Relaxed structures: Ru(0001) on Al-ended LiAlO2(101) (γ-LiAlO2 structure)

The metal film is strained to fit the substrate, and the learned potential PET-MAD placed it. DFT then relaxed the substrate's upper half and the film's two nearest planes, with the rest of the film rigid.

The substrate's slab alone (24 Al, 24 Li and 48 O atoms), relaxed in r2SCAN+rVV10:
96
Lattice="8.0807 -5.1427 0 8.0807 5.1427 0 0 0 30.775" pbc="T T F"
Li 9.584 -2.562 5.5
Li 9.584 2.581 5.5
O 8.495 -3.87 6.081
O 8.495 1.273 6.081
Li 8.352 -0.589 6.254
Li 8.352 4.554 6.254
O 2.056 -1.148 6.477
O 10.137 -1.148 6.477
Li 2.047 0.66 6.793
Li 10.128 0.66 6.793
Li 5.678 -0.898 7.146
Li 13.758 -0.898 7.146
O 5.776 1.044 7.212
O 13.856 1.044 7.212
Al 7.399 -3.447 7.369
Al 7.399 1.695 7.369
O 7.33 -1.665 7.586
O 7.33 3.477 7.586
Al 2.741 -1.69 7.975
Al 10.822 -1.69 7.975
O 3.009 1.705 7.983
O 11.09 1.705 7.983
O 4.24 -0.852 8.418
O 12.321 -0.852 8.418
Al 4.511 0.915 8.41
Al 12.592 0.915 8.41
O 8.052 -4.273 8.824
O 8.052 0.87 8.824
Al 8.032 -0.891 9.026
Al 8.032 4.252 9.026
O 9.645 -1.52 9.306
O 9.645 3.623 9.306
Li 9.677 -3.51 9.478
Li 9.677 1.633 9.478
Li 5.18 -1.602 9.969
Li 13.261 -1.602 9.969
O 5.033 1.492 9.987
O 13.114 1.492 9.987
Li 6.842 -4.16 10.406
O 6.989 -1.081 10.438
Li 6.842 0.983 10.406
O 6.989 4.062 10.438
Li 2.348 -0.959 10.96
Li 10.429 -0.959 10.96
O 2.381 1.067 11.124
O 10.461 1.067 11.124
Al 4.003 1.671 11.402
Al 12.084 1.671 11.402
O 3.991 -1.72 11.626
O 12.072 -1.72 11.625
O 7.775 -3.423 11.933
O 7.776 1.719 11.932
Al 7.569 -1.668 11.979
Al 7.57 3.474 11.978
Al 9.25 -4.249 12.404
O 9.055 -0.862 12.438
Al 9.25 0.893 12.404
O 9.055 4.281 12.438
O 12.781 0.849 12.793
O 4.7 0.85 12.794
Al 4.705 -0.908 13.011
Al 12.786 -0.909 13.01
O 6.342 -1.496 13.231
O 6.343 3.646 13.23
Li 6.367 -3.51 13.307
Li 6.366 1.632 13.305
Li 10.037 -1.656 13.905
Li 10.036 3.487 13.905
O 9.812 -3.665 13.966
O 9.81 1.475 13.968
Li 3.5 0.972 14.429
Li 11.581 0.969 14.428
O 3.713 -1.076 14.465
O 11.795 -1.08 14.463
Li 7.168 -1.175 14.938
Li 7.167 3.969 14.935
O 7.156 -3.934 14.972
O 7.152 1.208 14.97
Al 8.791 -3.451 15.404
Al 8.785 1.691 15.403
O 8.863 -1.703 15.579
O 8.858 3.44 15.576
O 4.492 1.723 15.899
O 12.576 1.723 15.889
Al 5.864 0.766 15.994
Al 13.947 0.767 15.993
Al 4.28 -1.695 16.062
Al 12.362 -1.693 16.062
O 5.836 -0.894 16.297
O 13.919 -0.894 16.294
Al 1.641 -0.751 16.733
Al 9.723 -0.745 16.734
O 9.169 -4.313 16.834
O 9.154 0.83 16.835
O 3.118 -1.31 17.259
O 11.205 -1.29 17.257

The substrate's slab alone (24 Al, 24 Li and 48 O atoms), relaxed in r2SCAN+rVV10:
96
Lattice="8.0807 -5.1427 0 8.0807 5.1427 0 0 0 30.775" pbc="T T F"
Li 9.584 -2.562 5.5
Li 9.584 2.581 5.5
O 8.495 -3.87 6.081
O 8.495 1.273 6.081
Li 8.352 -0.589 6.254
Li 8.352 4.554 6.254
O 2.056 -1.148 6.477
O 10.137 -1.148 6.477
Li 2.047 0.66 6.793
Li 10.128 0.66 6.793
Li 5.678 -0.898 7.146
Li 13.758 -0.898 7.146
O 5.776 1.044 7.212
O 13.856 1.044 7.212
Al 7.399 -3.447 7.369
Al 7.399 1.695 7.369
O 7.33 -1.665 7.586
O 7.33 3.477 7.586
Al 2.741 -1.69 7.975
Al 10.822 -1.69 7.975
O 3.009 1.705 7.983
O 11.09 1.705 7.983
O 4.24 -0.852 8.418
O 12.321 -0.852 8.418
Al 4.511 0.915 8.41
Al 12.592 0.915 8.41
O 8.052 -4.273 8.824
O 8.052 0.87 8.824
Al 8.032 -0.891 9.026
Al 8.032 4.252 9.026
O 9.645 -1.52 9.306
O 9.645 3.623 9.306
Li 9.677 -3.51 9.478
Li 9.677 1.633 9.478
Li 5.18 -1.602 9.969
Li 13.261 -1.602 9.969
O 5.033 1.492 9.987
O 13.114 1.492 9.987
Li 6.842 -4.16 10.406
O 6.989 -1.081 10.438
Li 6.842 0.983 10.406
O 6.989 4.062 10.438
Li 2.348 -0.959 10.96
Li 10.429 -0.959 10.96
O 2.381 1.067 11.124
O 10.461 1.067 11.124
Al 4.003 1.671 11.402
Al 12.084 1.671 11.402
O 3.99 -1.72 11.621
O 12.071 -1.72 11.621
O 7.775 -3.423 11.936
O 7.775 1.719 11.936
Al 7.569 -1.664 11.98
Al 7.569 3.478 11.98
Al 9.25 -4.252 12.404
O 9.059 -0.864 12.426
Al 9.25 0.891 12.404
O 9.059 4.278 12.426
O 4.697 0.849 12.797
O 12.777 0.849 12.797
Al 4.698 -0.911 13.009
Al 12.779 -0.911 13.009
O 6.336 -1.492 13.225
O 6.336 3.651 13.225
Li 6.371 -3.526 13.283
Li 6.371 1.617 13.283
Li 10.017 -1.641 13.913
Li 10.017 3.502 13.913
O 9.802 -3.681 13.975
O 9.802 1.462 13.975
Li 3.493 0.965 14.426
Li 11.574 0.965 14.426
O 3.705 -1.086 14.46
O 11.786 -1.086 14.46
O 7.117 -3.696 15.026
Li 7.044 -1.596 15.017
O 7.117 1.447 15.026
Li 7.044 3.547 15.017
Al 8.812 -3.441 15.426
Al 8.812 1.702 15.426
O 8.882 -1.691 15.581
O 8.882 3.452 15.581
O 4.474 1.711 15.897
O 12.554 1.711 15.897
Al 5.866 0.767 15.96
Al 13.947 0.767 15.96
Al 4.266 -1.702 16.061
Al 12.347 -1.702 16.061
O 5.831 -0.893 16.265
O 13.911 -0.893 16.265
Al 1.644 -0.741 16.746
Al 9.725 -0.741 16.746
O 9.148 -4.312 16.853
O 9.148 0.83 16.853
O 3.125 -1.293 17.269
O 11.206 -1.293 17.269

The strained film alone (52 Ru atoms), relaxed in r2SCAN+rVV10:
52
Lattice="8.0807 -5.1427 0 8.0807 5.1427 0 0 0 30.775" pbc="T T F"
Ru 9.408 -4.266 19.452
Ru 6.921 -3.474 19.452
Ru 4.435 -2.683 19.452
Ru 11.272 -2.287 19.452
Ru 8.786 -1.496 19.452
Ru 6.3 -0.705 19.452
Ru 13.137 -0.31 19.452
Ru 3.813 0.086 19.452
Ru 10.651 0.482 19.452
Ru 8.164 1.273 19.452
Ru 5.678 2.064 19.452
Ru 10.029 3.251 19.452
Ru 7.543 4.042 19.452
Ru 8.405 -3.043 21.49
Ru 5.918 -2.252 21.49
Ru 12.756 -1.857 21.49
Ru 3.432 -1.461 21.49
Ru 10.27 -1.065 21.49
Ru 7.783 -0.274 21.49
Ru 14.621 0.121 21.49
Ru 5.297 0.517 21.49
Ru 12.134 0.912 21.49
Ru 2.81 1.308 21.49
Ru 9.648 1.704 21.49
Ru 7.162 2.495 21.49
Ru 9.026 4.473 21.49
Ru 9.399 -4.262 23.608
Ru 6.913 -3.471 23.608
Ru 4.426 -2.679 23.608
Ru 11.264 -2.284 23.608
Ru 8.777 -1.493 23.608
Ru 6.291 -0.702 23.608
Ru 13.129 -0.306 23.608
Ru 3.805 0.09 23.608
Ru 10.642 0.485 23.608
Ru 8.156 1.276 23.608
Ru 5.67 2.068 23.608
Ru 10.021 3.254 23.608
Ru 7.534 4.046 23.608
Ru 8.363 -3.075 25.735
Ru 5.877 -2.284 25.735
Ru 12.714 -1.888 25.735
Ru 3.39 -1.493 25.735
Ru 10.228 -1.097 25.735
Ru 7.742 -0.306 25.735
Ru 14.579 0.09 25.735
Ru 5.255 0.485 25.735
Ru 12.093 0.881 25.735
Ru 2.769 1.276 25.735
Ru 9.606 1.672 25.735
Ru 7.12 2.463 25.735
Ru 8.985 4.441 25.735
